Relaxed structures from a DFT study of a free-standing (110) film of 7 cation layers cut from polar orthorhombic (Pca21) HfO2; polar axis c, bare

They can include metastable forms, forms that only their symmetry keeps from distorting, and reference structures, such as a clean host or a free molecule. Many lattices were held, and may come from another functional. Learned potentials proposed many of the starting structures, and made any amorphous part.

A film (14 Hf and 28 O atoms), relaxed in r2SCAN+rVV10:
42
Lattice="5.0381 0 0 0 7.2419 0 0 0 25.8" pbc="T T F"
O 2.879 0.843 7.019
O 0.028 5.227 6.988
O 2.46 5.317 7.168
Hf 1.223 3.642 7.427
O 0.398 1.739 7.541
Hf 1.303 6.978 7.463
O 3.021 3.236 8.312
Hf 3.758 5.191 8.731
Hf 3.734 1.399 8.772
O 5.007 6.875 9.091
O 0.499 4.048 9.189
O 2.467 6.928 9.198
O 5.013 1.769 10.56
O 3.062 4.607 10.601
O 2.493 1.857 10.687
Hf 1.216 0.073 10.864
Hf 1.258 3.517 11.017
O 0.55 5.486 11.472
O 3.063 6.989 11.913
Hf 3.747 1.676 12.414
Hf 3.764 5.189 12.52
O 5.025 3.347 12.705
O 0.552 0.656 12.769
O 2.509 3.466 12.781
O 5.022 5.533 14.193
O 3.081 1.122 14.262
O 2.493 5.642 14.296
Hf 1.253 3.808 14.43
Hf 1.261 0.108 14.571
O 0.597 2.036 15.161
O 3.113 3.502 15.457
Hf 3.749 5.44 16.014
Hf 3.748 1.775 16.317
O 0.619 4.473 16.348
O 4.999 7.156 16.306
O 2.514 7.206 16.45
O 3.172 4.736 17.77
Hf 1.164 0.415 17.899
O 2.421 2.078 17.927
O 5.01 2.07 17.944
Hf 1.383 4.005 18.064
O 0.956 5.879 18.812

A film (14 Hf and 28 O atoms), relaxed in r2SCAN+rVV10:
42
Lattice="5.0381 0 0 0 7.2419 0 0 0 26" pbc="T T F"
O 2.852 0.835 7.026
O 0.003 5.22 7.006
O 2.435 5.31 7.187
Hf 1.197 3.636 7.447
O 0.372 1.732 7.549
Hf 1.276 6.969 7.477
O 3 3.231 8.325
Hf 3.708 1.391 8.773
Hf 3.733 5.185 8.752
O 4.979 6.871 9.103
O 0.479 4.046 9.209
O 2.439 6.925 9.212
O 4.985 1.771 10.563
O 3.042 4.595 10.623
O 2.457 1.862 10.697
Hf 1.187 0.073 10.881
Hf 1.231 3.525 11.047
O 0.519 5.486 11.481
O 3.026 6.981 11.916
Hf 3.727 1.691 12.385
Hf 3.746 5.193 12.54
O 5.003 3.342 12.725
O 0.498 0.642 12.782
O 2.481 3.493 12.826
O 3.024 1.134 14.202
O 5.014 5.496 14.207
O 2.492 5.662 14.351
Hf 1.241 3.836 14.503
Hf 1.243 0.079 14.584
O 0.553 2.051 15.181
O 3.035 3.535 15.592
Hf 3.756 1.724 16.14
Hf 3.755 5.495 16.07
O 4.988 7.131 16.209
O 2.412 0.129 16.491
O 0.588 4.485 16.454
O 3.236 4.951 17.886
Hf 1.008 0.61 18.029
O 4.357 1.61 17.984
Hf 1.448 4.347 18.24
O 1.764 2.399 18.549
O 0.91 6.136 18.994
